Relaxed structures from a DFT study of one CO2 molecule in amorphous SiOCN with 11% H (modelled as Si40O40N18C10H14)

They can include metastable forms, forms that only their symmetry keeps from distorting, and reference structures, such as a clean host or a free molecule. Many lattices were held, and may come from another functional. Learned potentials proposed many of the starting structures, and made any amorphous part.

A cell of the film with one added CO2 (11 C, 14 H, 18 N, 42 O and 40 Si atoms), relaxed in r2SCAN+rVV10:
125
Lattice="11.6475 0.0188 0.1176 0.0186 11.5256 -0.0268 0.1177 -0.0266 11.4698" pbc="T T T"
O 2.368 11.367 0.011
O 0.143 4.125 0.33
H 6.252 3.088 0.367
Si 7.432 5.047 0.423
N 4.088 5.783 0.378
Si 5.238 7.084 0.611
C 9.308 5.112 0.742
O 11.595 6.924 0.732
O 7.442 9.305 0.728
Si 8.048 7.811 0.765
O 0.075 0.778 0.887
Si 10.337 3.568 0.942
Si 8.098 10.795 0.947
N 6.847 6.575 1.024
H 3.689 8.881 1.004
N 6.593 3.677 1.136
Si 11.222 10.793 1.273
C 4.413 8.376 1.65
Si 3.408 5.128 1.833
O 1.795 5.27 1.805
N 9.625 10.491 1.831
H 5.127 9.147 1.948
Si 0.714 6.496 2.033
O 7.18 0.064 2.064
O 4.003 3.645 2.134
N 9.055 7.666 2.129
O 0.679 10.253 2.187
Si 9.393 6 2.391
Si 5.584 3.349 2.521
H 11.326 2.214 2.749
C 10.587 3.024 2.766
N 1.685 7.771 2.805
Si 9.509 9.122 2.906
Si 3.443 7.675 3.049
O 5.652 1.823 3.087
H 9.655 2.574 3.145
O 3.852 6.088 3.062
O 8.301 5.178 3.279
C 10.974 6 3.27
Si 6.384 0.396 3.443
Si 0.834 9.171 3.361
O 5.931 4.379 3.734
O 5.347 10.672 3.667
N 10.872 8.787 3.898
O 8.259 9.327 3.932
Si 11.092 4.343 4.051
Si 7.039 5.403 4.264
O 6.691 7.002 4.285
H 1.802 3.985 4.373
Si 10.671 7.245 4.641
N 3.888 8.335 4.562
O 1.576 9.95 4.561
H 8.474 0.306 4.71
N 0.938 4.287 4.815
Si 7.711 8.145 4.924
Si 4.934 9.69 4.914
C 7.441 0.552 4.998
H 7.458 1.606 5.316
O 10.062 4.476 5.344
N 9.111 7.126 5.431
O 0.18 6.907 5.602
O 7.514 5.002 5.79
O 2.634 6.119 5.843
Si 1.106 5.596 5.926
C 6.563 9.238 5.931
Si 3.352 7.549 6.046
Si 2.227 10.168 6.008
N 3.911 10.576 5.995
Si 9.051 5.469 6.149
O 5.172 3.293 6.348
Si 7.063 11.036 6.492
O 4.737 7.213 6.789
O 1.368 11.358 6.761
N 2.333 8.661 6.92
C 5.996 3.186 7.165
O 5.76 0.217 7.327
Si 5.945 8.174 7.294
H 3.565 1.982 7.387
O 0.663 5.22 7.433
Si 4.533 10.723 7.605
O 8.176 11.066 7.667
N 9.534 5.247 7.78
H 2.226 3.025 7.881
O 6.818 3.059 7.99
O 6.866 7.063 8.107
Si 1.782 0.555 8.228
C 2.797 2.128 8.155
N 5.302 9.334 8.35
H 8.902 5.689 8.452
Si 11.063 4.983 8.553
Si 2.302 9.11 8.582
C 3.079 10.842 8.746
O 9.52 1.43 8.881
O 0.747 9.231 8.987
O 4.694 5.751 9.079
Si 8.859 11.46 9.08
O 9.977 10.287 9.193
N 11.557 3.488 9.326
Si 6.202 6.338 9.429
C 0.424 0.579 9.562
H 7.275 4.297 9.613
O 3.189 8.219 9.636
Si 10.758 2.013 9.754
O 11.053 6.033 9.81
Si 11.46 10.37 9.797
Si 3.492 2.325 9.886
Si 4.746 8.778 9.851
O 2.216 4.958 10.077
O 4.424 3.578 10.235
N 7.179 5.143 10.178
Si 3.842 5.096 10.302
O 4.449 1.091 10.362
Si 3.71 11.188 10.43
Si 1.12 3.805 10.47
N 5.758 7.614 10.492
H 6.911 11.252 10.598
C 7.932 0.075 10.76
H 7.849 1.154 10.944
N 2.066 2.423 10.893
O 4.741 10.047 10.883
O 9.232 7.523 10.997
Si 1.302 0.914 11.167
O 10.11 2.364 11.271
Si 10.428 6.398 11.258
O 11.445 9.952 11.357

A cell of the film with one added CO2 (11 C, 14 H, 18 N, 42 O and 40 Si atoms), relaxed in r2SCAN+rVV10:
125
Lattice="11.6475 0.0188 0.1176 0.0186 11.5256 -0.0268 0.1177 -0.0266 11.4698" pbc="T T T"
O 2.355 11.354 -0.001
O 0.139 4.131 0.337
H 6.222 3.11 0.376
Si 7.429 5.051 0.424
N 4.081 5.792 0.391
Si 5.233 7.092 0.614
O 11.593 6.927 0.746
O 7.437 9.305 0.725
C 9.303 5.114 0.75
Si 8.045 7.813 0.767
O 0.065 0.774 0.884
Si 10.335 3.571 0.949
Si 8.099 10.792 0.944
N 6.842 6.578 1.02
H 3.684 8.888 1.009
N 6.587 3.687 1.143
Si 11.215 10.789 1.266
C 4.409 8.382 1.655
Si 3.405 5.135 1.846
O 1.791 5.268 1.825
N 9.62 10.488 1.832
Si 0.709 6.496 2.048
H 5.121 9.155 1.955
O 7.181 0.064 2.059
O 4.004 3.652 2.15
N 9.047 7.667 2.135
O 0.67 10.23 2.171
Si 9.38 6 2.402
Si 5.589 3.356 2.531
H 11.346 2.227 2.746
C 10.594 3.026 2.773
N 1.681 7.769 2.82
O 2.54 0.962 2.895
Si 9.503 9.123 2.911
O 5.647 1.818 3.07
O 3.854 6.093 3.073
Si 3.44 7.68 3.055
H 9.672 2.558 3.153
O 8.285 5.177 3.287
C 10.962 6.004 3.281
Si 6.391 0.396 3.438
Si 0.828 9.173 3.365
O 5.341 10.685 3.67
O 5.925 4.358 3.77
C 2.878 1.53 3.857
N 10.865 8.792 3.906
O 8.249 9.327 3.933
Si 11.083 4.35 4.063
Si 7.033 5.395 4.29
O 6.681 6.996 4.296
H 1.8 3.999 4.414
N 3.885 8.344 4.565
O 1.568 9.965 4.561
H 8.478 0.356 4.72
Si 10.661 7.251 4.651
O 3.193 2.104 4.828
N 0.924 4.303 4.83
Si 7.702 8.144 4.927
Si 4.934 9.696 4.916
C 7.435 0.567 4.997
H 7.407 1.616 5.331
O 10.051 4.477 5.354
N 9.102 7.13 5.438
O 0.167 6.919 5.616
O 7.507 5.003 5.813
O 2.625 6.132 5.844
Si 1.097 5.611 5.938
C 6.559 9.243 5.931
Si 3.347 7.559 6.048
Si 2.225 10.176 6.009
N 3.909 10.584 5.993
Si 9.041 5.472 6.161
Si 7.061 11.046 6.487
O 4.728 7.222 6.795
O 1.378 11.381 6.755
N 2.328 8.672 6.92
O 5.763 0.222 7.325
Si 5.94 8.181 7.296
H 3.618 2.022 7.417
O 0.667 5.237 7.449
Si 4.536 10.734 7.604
O 8.178 11.082 7.657
N 9.534 5.261 7.792
H 2.255 3.048 7.891
O 6.857 7.067 8.109
Si 1.798 0.579 8.223
C 2.825 2.151 8.166
N 5.3 9.341 8.351
H 8.922 5.743 8.456
Si 11.065 4.994 8.565
Si 2.304 9.124 8.581
C 3.084 10.855 8.744
O 9.512 1.446 8.884
O 0.749 9.243 8.984
O 4.677 5.756 9.09
Si 8.861 11.468 9.072
O 9.985 10.3 9.167
N 11.557 3.496 9.332
Si 6.188 6.338 9.425
C 0.429 0.593 9.557
H 7.305 4.304 9.604
O 3.186 8.229 9.636
Si 10.759 2.021 9.756
O 11.053 6.041 9.823
Si 11.462 10.385 9.786
Si 3.499 2.334 9.905
Si 4.745 8.783 9.851
O 2.213 4.96 10.089
N 7.17 5.14 10.175
O 4.427 3.584 10.275
Si 3.837 5.1 10.316
O 4.448 1.095 10.383
Si 3.709 11.192 10.433
Si 1.119 3.806 10.479
N 5.752 7.615 10.493
H 6.916 11.247 10.591
C 7.936 0.071 10.755
H 7.849 1.149 10.945
N 2.065 2.425 10.907
O 4.74 10.05 10.885
O 9.232 7.526 11.003
Si 1.3 0.915 11.172
O 10.109 2.37 11.275
Si 10.428 6.402 11.271
O 11.423 9.959 11.343

A cell of the film with one added CO2 (11 C, 14 H, 18 N, 42 O and 40 Si atoms), relaxed in r2SCAN+rVV10:
125
Lattice="11.6475 0.0188 0.1176 0.0186 11.5256 -0.0268 0.1177 -0.0266 11.4698" pbc="T T T"
O 2.369 11.369 0.007
O 0.142 4.128 0.339
H 6.229 3.095 0.377
Si 7.426 5.042 0.423
N 4.083 5.788 0.383
Si 5.235 7.085 0.613
C 9.302 5.113 0.737
O 11.591 6.927 0.724
O 7.432 9.301 0.732
Si 8.043 7.81 0.763
O 0.077 0.782 0.886
Si 10.334 3.571 0.942
Si 8.092 10.79 0.949
N 6.844 6.571 1.019
H 3.692 8.886 1.007
N 6.583 3.678 1.145
Si 11.22 10.799 1.275
C 4.414 8.377 1.653
Si 3.404 5.132 1.837
O 1.791 5.275 1.808
N 9.621 10.488 1.825
Si 0.71 6.503 2.027
H 5.129 9.146 1.955
O 7.176 0.063 2.064
O 3.996 3.65 2.142
N 9.049 7.667 2.128
O 0.678 10.256 2.187
Si 9.382 6 2.389
Si 5.575 3.346 2.53
H 11.325 2.222 2.736
C 10.584 3.029 2.762
N 1.682 7.774 2.802
Si 9.506 9.124 2.907
O 5.632 1.814 3.079
H 9.656 2.571 3.141
O 3.849 6.089 3.067
Si 3.44 7.677 3.05
O 8.288 5.173 3.274
C 10.967 6.007 3.262
Si 6.372 0.391 3.44
Si 0.83 9.175 3.362
O 5.343 10.66 3.66
O 5.923 4.356 3.762
N 10.87 8.786 3.896
O 8.255 9.324 3.933
Si 11.091 4.356 4.037
H 1.806 4.044 4.314
Si 7.036 5.39 4.277
O 6.689 6.992 4.29
Si 10.669 7.245 4.639
N 3.888 8.332 4.565
O 1.584 9.943 4.562
H 8.45 0.329 4.699
N 0.943 4.295 4.792
O 10.837 0.477 4.869
Si 7.711 8.138 4.923
Si 4.941 9.683 4.914
C 7.418 0.557 4.998
H 7.407 1.608 5.327
O 10.066 4.48 5.334
N 9.112 7.123 5.43
O 0.181 6.908 5.599
C 11.034 1.21 5.759
O 7.516 4.992 5.797
O 2.633 6.113 5.843
Si 1.103 5.593 5.918
C 6.566 9.232 5.933
Si 3.356 7.54 6.048
Si 2.246 10.152 6.005
N 3.923 10.574 5.996
Si 9.049 5.464 6.146
Si 7.064 11.036 6.489
O 11.209 1.967 6.63
O 4.742 7.204 6.786
O 1.387 11.347 6.757
N 2.343 8.654 6.925
O 5.772 0.208 7.344
Si 5.946 8.168 7.294
H 3.608 2.019 7.399
O 0.658 5.204 7.421
Si 4.542 10.721 7.608
O 8.197 11.077 7.649
N 9.532 5.24 7.778
H 2.23 3.033 7.881
C 2.814 2.143 8.149
O 6.865 7.059 8.111
Si 1.796 0.566 8.222
H 8.913 5.711 8.442
N 5.299 9.325 8.35
Si 11.063 4.977 8.551
Si 2.306 9.113 8.585
C 3.085 10.847 8.745
O 9.494 1.435 8.91
O 0.749 9.237 8.982
O 4.675 5.764 9.085
Si 8.852 11.455 9.084
O 9.982 10.293 9.189
N 11.553 3.494 9.34
Si 6.19 6.334 9.425
C 0.429 0.586 9.554
H 7.289 4.292 9.606
O 3.186 8.226 9.647
Si 10.756 2.016 9.755
O 11.047 6.038 9.801
Si 11.466 10.378 9.795
Si 3.497 2.334 9.887
Si 4.747 8.778 9.855
O 2.209 4.962 10.083
O 4.423 3.586 10.25
N 7.164 5.131 10.175
Si 3.834 5.102 10.307
O 4.451 1.098 10.364
Si 3.714 11.193 10.429
Si 1.116 3.807 10.477
N 5.758 7.612 10.494
H 6.899 11.223 10.599
C 7.916 0.058 10.757
H 7.822 1.137 10.939
N 2.067 2.426 10.892
O 4.746 10.052 10.882
O 9.227 7.525 10.994
Si 1.303 0.917 11.165
O 10.112 2.362 11.277
Si 10.424 6.4 11.252
O 11.447 9.962 11.355

A cell of the film with one added CO2 (11 C, 14 H, 18 N, 42 O and 40 Si atoms), relaxed in r2SCAN+rVV10:
125
Lattice="11.6475 0.0188 0.1176 0.0186 11.5256 -0.0268 0.1177 -0.0266 11.4698" pbc="T T T"
O 2.377 11.376 0.015
O 0.135 4.145 0.311
H 6.228 3.099 0.379
Si 7.42 5.047 0.426
N 4.078 5.792 0.385
Si 5.232 7.088 0.616
C 9.295 5.122 0.735
O 11.585 6.933 0.728
O 7.435 9.311 0.728
Si 8.039 7.816 0.761
O 0.082 0.79 0.892
Si 10.33 3.587 0.925
Si 8.096 10.8 0.949
N 6.841 6.576 1.024
H 3.687 8.888 1.008
N 6.581 3.682 1.147
Si 11.227 10.805 1.286
C 4.41 8.382 1.655
Si 3.398 5.132 1.839
O 1.784 5.277 1.806
N 9.625 10.492 1.825
Si 0.704 6.504 2.029
H 5.125 9.152 1.956
O 7.182 0.068 2.068
O 3.995 3.651 2.139
N 9.046 7.67 2.125
O 0.674 10.289 2.227
Si 9.376 6.003 2.39
Si 5.573 3.348 2.533
H 11.422 2.31 2.642
C 10.614 3.044 2.735
N 1.678 7.78 2.8
Si 9.501 9.127 2.905
O 5.643 1.819 3.086
H 9.746 2.487 3.12
O 3.841 6.093 3.067
Si 3.437 7.681 3.052
O 8.283 5.176 3.274
C 10.961 6.009 3.266
Si 6.385 0.397 3.449
Si 0.825 9.171 3.372
O 5.35 10.668 3.671
O 5.914 4.364 3.761
N 10.862 8.788 3.895
O 8.25 9.327 3.929
Si 11.08 4.355 4.042
O 1.663 1.359 4.227
Si 7.029 5.395 4.276
O 6.684 6.998 4.285
H 1.78 3.951 4.394
C 0.57 1.042 4.493
Si 10.661 7.248 4.64
N 3.884 8.338 4.567
O 1.564 9.926 4.592
H 8.478 0.359 4.725
O 11.112 0.763 4.849
N 0.922 4.296 4.814
Si 7.705 8.142 4.921
Si 4.941 9.689 4.918
C 7.435 0.562 5.007
H 7.406 1.61 5.344
O 10.047 4.474 5.332
N 9.105 7.126 5.43
O 0.178 6.916 5.595
O 7.503 5.002 5.798
O 2.632 6.118 5.842
Si 1.1 5.604 5.922
C 6.566 9.235 5.934
Si 2.246 10.148 6.026
N 3.921 10.572 6.005
Si 9.038 5.466 6.145
Si 3.36 7.542 6.052
Si 7.074 11.036 6.494
O 4.748 7.204 6.785
O 1.387 11.347 6.776
N 2.349 8.65 6.941
O 5.777 0.21 7.342
Si 5.95 8.17 7.296
H 3.615 2.01 7.401
O 0.659 5.232 7.431
Si 4.549 10.723 7.613
O 8.191 11.052 7.669
N 9.528 5.247 7.776
H 2.244 3.032 7.88
O 6.869 7.062 8.114
Si 1.806 0.56 8.235
C 2.822 2.139 8.152
H 8.91 5.719 8.44
N 5.304 9.325 8.354
Si 11.059 4.988 8.549
Si 2.315 9.112 8.6
C 3.096 10.846 8.756
O 9.522 1.428 8.88
O 0.759 9.236 8.996
O 4.677 5.774 9.086
Si 8.866 11.455 9.083
O 9.99 10.289 9.216
N 11.56 3.491 9.314
Si 6.192 6.339 9.428
C 0.437 0.587 9.563
H 7.283 4.293 9.61
Si 10.764 2.016 9.748
O 3.195 8.23 9.665
O 11.04 6.037 9.806
Si 11.477 10.377 9.81
Si 3.503 2.339 9.89
Si 4.757 8.785 9.862
O 2.212 4.967 10.07
O 4.427 3.594 10.248
N 7.162 5.134 10.177
Si 3.836 5.109 10.306
O 4.457 1.105 10.371
Si 3.724 11.198 10.439
Si 1.12 3.812 10.46
N 5.764 7.616 10.5
H 6.911 11.261 10.597
C 7.933 0.078 10.76
H 7.855 1.157 10.945
N 2.069 2.435 10.891
O 4.76 10.059 10.889
O 9.223 7.533 10.992
Si 1.311 0.924 11.172
O 10.112 2.373 11.263
Si 10.418 6.407 11.254
O 11.478 9.962 11.373

A cell of the film with one added CO2 (11 C, 14 H, 18 N, 42 O and 40 Si atoms), relaxed in r2SCAN+rVV10:
125
Lattice="11.6475 0.0188 0.1176 0.0186 11.5256 -0.0268 0.1177 -0.0266 11.4698" pbc="T T T"
O 0.165 4.115 0.323
H 6.273 3.074 0.375
Si 7.445 5.037 0.424
N 4.104 5.788 0.376
Si 5.259 7.082 0.605
C 9.326 5.1 0.737
O 11.617 6.918 0.718
O 7.461 9.282 0.711
Si 8.067 7.792 0.754
O 0.111 0.773 0.871
Si 10.36 3.559 0.94
Si 8.116 10.772 0.911
N 6.864 6.564 1.028
H 3.701 8.869 0.986
N 6.613 3.665 1.143
Si 11.241 10.793 1.254
C 4.428 8.372 1.637
Si 3.429 5.125 1.829
O 1.815 5.266 1.801
N 9.64 10.488 1.808
H 5.135 9.15 1.933
O 7.169 0.046 1.996
Si 0.735 6.493 2.021
O 4.024 3.644 2.137
N 9.082 7.656 2.112
O 0.698 10.247 2.167
Si 9.412 5.989 2.384
Si 5.601 3.328 2.522
H 11.345 2.211 2.758
C 10.607 3.023 2.767
N 1.704 7.768 2.792
Si 9.529 9.117 2.885
Si 3.461 7.67 3.037
O 5.65 1.79 3.056
H 9.673 2.579 3.148
O 3.874 6.083 3.058
O 8.32 5.165 3.275
C 10.996 6.001 3.257
Si 0.855 9.171 3.346
Si 6.378 0.349 3.383
O 5.337 10.631 3.615
O 5.958 4.331 3.763
N 10.891 8.791 3.881
O 8.269 9.316 3.899
Si 11.115 4.35 4.045
H 1.826 4.009 4.348
Si 7.058 5.387 4.263
O 6.71 6.988 4.255
O 1.6 9.95 4.547
H 8.479 0.301 4.635
Si 10.694 7.249 4.626
N 3.904 8.323 4.552
N 0.962 4.288 4.805
C 7.435 0.494 4.919
Si 7.726 8.135 4.893
Si 4.953 9.674 4.89
H 7.398 1.549 5.202
O 10.102 4.519 5.343
N 9.134 7.141 5.415
O 0.203 6.916 5.59
O 7.533 5.031 5.796
O 2.651 6.115 5.842
Si 1.12 5.598 5.917
C 6.585 9.216 5.907
Si 3.374 7.543 6.038
Si 2.261 10.169 5.991
N 3.946 10.574 5.974
Si 9.073 5.497 6.141
Si 7.1 11.008 6.441
O 8.573 2.555 6.674
O 1.411 11.366 6.745
O 4.758 7.205 6.779
N 2.366 8.665 6.909
O 5.814 0.199 7.291
Si 5.971 8.16 7.28
H 3.648 2.019 7.391
O 0.674 5.216 7.422
C 7.752 2.75 7.475
Si 4.58 10.721 7.582
O 8.229 11.072 7.609
N 9.545 5.266 7.779
H 2.276 3.04 7.872
C 2.853 2.145 8.14
O 6.887 7.052 8.102
Si 1.834 0.566 8.208
O 6.912 2.924 8.272
N 5.342 9.329 8.334
H 8.936 5.747 8.446
Si 11.079 4.98 8.547
Si 2.35 9.117 8.569
C 3.129 10.85 8.728
O 9.553 1.393 8.908
O 0.798 9.227 8.983
Si 8.897 11.413 9.047
O 4.7 5.764 9.079
O 10.03 10.258 9.143
N 11.573 3.481 9.318
Si 6.215 6.331 9.423
C 0.469 0.575 9.545
H 7.196 4.264 9.65
O 3.231 8.229 9.628
Si 10.796 1.997 9.76
O 11.076 6.026 9.805
Si 4.79 8.782 9.841
Si 11.503 10.366 9.774
Si 3.535 2.334 9.878
O 2.233 4.957 10.071
N 7.177 5.133 10.186
O 4.449 3.589 10.256
Si 3.858 5.102 10.3
O 4.488 1.1 10.356
Si 3.755 11.194 10.415
Si 1.143 3.799 10.461
N 5.791 7.613 10.488
H 6.939 11.17 10.549
C 7.95 0.019 10.71
H 7.839 1.098 10.878
N 2.097 2.42 10.877
O 4.789 10.055 10.868
O 9.247 7.504 10.982
Si 1.342 0.908 11.154
O 10.138 2.35 11.272
Si 10.447 6.386 11.252
O 11.455 9.956 11.335
O 2.526 11.335 11.463

A cell of the film with one added CO2 (11 C, 14 H, 18 N, 42 O and 40 Si atoms), relaxed in r2SCAN+rVV10:
125
Lattice="11.6475 0.0188 0.1176 0.0186 11.5256 -0.0268 0.1177 -0.0266 11.4698" pbc="T T T"
O 2.367 11.373 0.025
O 0.129 4.128 0.349
H 6.226 3.087 0.391
Si 7.413 5.043 0.433
N 4.063 5.794 0.394
Si 5.219 7.088 0.622
O 7.417 9.296 0.734
C 9.289 5.115 0.759
O 11.575 6.936 0.752
Si 8.027 7.806 0.774
O 0.069 0.787 0.898
Si 8.071 10.787 0.942
Si 10.324 3.575 0.969
N 6.827 6.569 1.03
H 3.671 8.883 1.01
N 6.571 3.679 1.155
Si 11.203 10.805 1.28
C 4.394 8.38 1.659
O 1.773 5.282 1.826
N 9.6 10.5 1.829
Si 3.386 5.139 1.85
O 7.136 0.057 2.041
H 5.106 9.152 1.957
Si 0.693 6.508 2.052
N 9.032 7.672 2.14
O 3.981 3.658 2.154
O 0.658 10.263 2.195
Si 9.366 6.006 2.409
Si 5.56 3.35 2.539
H 11.299 2.224 2.794
C 10.564 3.038 2.794
N 1.665 7.783 2.82
Si 9.487 9.134 2.91
O 5.606 1.811 3.07
O 3.834 6.096 3.079
Si 3.423 7.684 3.061
H 9.626 2.594 3.165
O 8.273 5.182 3.296
C 10.95 6.016 3.286
Si 6.328 0.373 3.416
Si 0.814 9.186 3.373
O 5.291 10.652 3.642
O 5.912 4.358 3.774
N 10.85 8.804 3.903
O 8.231 9.345 3.927
Si 11.069 4.364 4.072
Si 7.011 5.412 4.285
O 6.668 7.016 4.267
H 1.771 3.992 4.396
N 3.864 8.341 4.574
O 1.56 9.963 4.573
H 8.409 0.391 4.681
Si 10.648 7.266 4.654
N 0.91 4.305 4.837
Si 7.683 8.159 4.916
Si 4.911 9.694 4.917
C 7.358 0.543 4.97
H 7.253 1.588 5.284
O 10.038 4.525 5.366
N 9.088 7.162 5.437
O 0.153 6.926 5.621
O 7.479 5.065 5.818
Si 1.08 5.614 5.944
O 2.609 6.131 5.857
C 6.541 9.239 5.934
Si 2.217 10.181 6.017
N 3.903 10.59 6.003
O 10.512 1.657 6.08
Si 3.334 7.557 6.058
Si 9.016 5.519 6.17
C 9.512 2.143 6.446
Si 7.045 11.037 6.485
O 8.504 2.618 6.795
O 4.719 7.214 6.795
O 1.366 11.37 6.775
N 2.325 8.675 6.932
Si 5.928 8.173 7.299
O 5.764 0.211 7.35
H 3.597 2.025 7.411
O 0.647 5.232 7.453
Si 4.529 10.729 7.615
O 8.198 11.093 7.632
N 9.526 5.314 7.799
H 2.227 3.046 7.895
O 6.847 7.065 8.117
Si 1.785 0.574 8.233
C 2.805 2.151 8.163
N 5.289 9.332 8.357
H 8.904 5.766 8.474
Si 11.046 5.007 8.574
Si 2.297 9.124 8.593
C 3.077 10.856 8.757
O 9.512 1.405 8.95
O 0.744 9.238 9
O 4.661 5.768 9.095
Si 8.843 11.433 9.083
O 9.973 10.273 9.191
N 11.528 3.497 9.344
Si 6.176 6.337 9.433
C 0.425 0.587 9.574
H 7.272 4.294 9.613
O 3.178 8.233 9.652
Si 10.755 2.011 9.796
O 11.051 6.042 9.839
Si 11.454 10.378 9.802
Si 3.488 2.34 9.899
Si 4.738 8.783 9.861
O 2.194 4.965 10.091
N 7.155 5.134 10.182
O 4.411 3.592 10.266
Si 3.819 5.106 10.319
O 4.442 1.105 10.378
Si 3.709 11.199 10.441
Si 1.102 3.81 10.485
N 5.745 7.614 10.503
H 6.882 11.193 10.586
C 7.894 0.04 10.744
H 7.788 1.119 10.915
N 2.055 2.43 10.902
O 4.741 10.056 10.89
O 9.213 7.522 11.008
Si 1.301 0.918 11.181
O 10.099 2.364 11.306
Si 10.412 6.404 11.281
O 11.427 9.965 11.364

A cell of the film with one added CO2 (11 C, 14 H, 18 N, 42 O and 40 Si atoms), relaxed in r2SCAN+rVV10:
125
Lattice="11.8071 -0.0246 -0.1788 -0.0242 11.4162 0.0065 -0.1796 0.0069 11.4107" pbc="T T T"
O 10.58 7.383 -0.147
O 5.9 7.72 -0.062
Si 10.05 10.131 -0.102
Si 5.218 6.208 -0.036
C 0.743 0.797 0.052
C 2.253 3.484 0.052
Si 7.712 4.768 0.347
Si 9.02 7.558 0.292
C 3.331 6.581 0.353
Si 10.785 3.933 0.47
N 1.546 9.349 0.644
C 4.286 9.604 0.641
H 3.848 10.596 0.553
O 4.035 1.293 0.768
Si 1.286 2.335 1.107
N 6.114 5.099 1.058
Si 2.963 8.415 1.131
Si 2.647 5.112 1.325
H 5.145 9.64 1.322
C 9.194 4.326 1.382
N 10.852 10.019 1.416
Si 0.696 10.67 1.373
O 11.762 3.082 1.507
H 9.053 3.383 1.927
N 9.186 7.696 1.984
H 9.307 5.121 2.133
Si 3.88 1.662 2.334
O 2.32 2.212 2.4
Si 5.404 4.258 2.424
O 3.865 4.765 2.378
H 0.327 5.41 2.378
H 8.341 7.807 2.542
Si 10.465 8.737 2.504
O 5.156 2.629 2.567
C 1.37 5.538 2.663
O 2.713 8.094 2.703
O 1.281 11.096 2.84
O 0.025 7.949 2.922
Si 1.441 7.271 3.308
O 3.814 0.435 3.391
H 1.573 4.805 3.455
H 8.432 1.826 3.603
O 6.484 8.837 3.655
N 6.376 4.453 3.795
C 6.756 9.964 3.817
O 9.882 9.271 3.931
H 6.677 5.404 4.011
O 7.041 11.087 3.956
Si 2.353 0.052 4.074
H 9.302 3.287 4.081
C 8.624 2.503 4.447
H 1.673 2.31 4.581
O 10.361 0.279 4.883
O 1.574 7.556 4.913
O 2.565 10.08 4.901
Si 7.058 3.375 4.974
C 1.697 1.4 5.197
Si 10.433 10.11 5.192
H 0.639 1.144 5.335
Si 1.595 9.017 5.634
Si 9.551 1.475 5.67
O 6.024 2.324 5.685
H 8.864 7.58 5.734
O 0.125 9.679 5.682
O 7.511 4.43 6.092
H 0.74 6.333 6.164
N 8.1 7.103 6.203
O 9.486 9.763 6.462
O 10.689 2.25 6.555
O 9.966 5.056 6.623
O 8.5 0.731 6.676
Si 8.421 5.515 6.806
Si 2.338 1.94 6.881
N 0.762 5.68 6.939
N 6.817 9.771 6.933
O 3.9 1.567 7.022
O 2.384 3.564 7.058
O 5.593 7.35 7.13
O 2.054 8.72 7.131
Si 5.452 1.967 7.163
Si 7.049 8.064 7.165
Si 8.318 10.63 7.206
O 3.579 5.899 7.253
Si 2.217 5.085 7.58
Si 11.216 5.166 7.653
O 4.058 10.292 7.753
O 6.07 0.647 7.877
Si 11.513 2.137 7.957
Si 5.636 10.511 8.045
N 1.219 1.327 8.107
O 5.819 3.203 8.142
Si 4.602 6.699 8.249
O 7.999 5.379 8.362
Si 2.87 9.351 8.365
N -0.029 3.76 8.725
O 10.684 6.245 8.773
N 7.579 7.918 8.817
O 8.476 10.511 8.818
O 10.667 1.174 8.958
N 2.101 5.308 9.305
C 3.693 7.993 9.283
N 1.771 10.22 9.401
Si 7.314 6.37 9.45
Si 1.636 0.512 9.631
Si 5.845 3.905 9.592
C 5.525 5.722 9.571
Si 7.621 9.397 9.671
N 5.957 9.917 9.652
O 3.087 1.231 9.834
Si 0.998 4.261 10.121
Si 2.437 6.831 10.072
N 0.883 7.582 10.098
Si 11.312 6.571 10.235
O 11.051 9.801 10.188
Si 0.772 9.244 10.444
O 4.728 3.166 10.494
O 7.219 3.744 10.506
Si 4.864 8.896 10.533
Si 10.64 1.257 10.58
O 10.168 2.779 10.84
Si 3.469 2.328 10.959
N 8 6.265 11.016
O 9.479 0.277 11.122
N 8.474 9.157 11.121
N -0.172 5.083 11.167
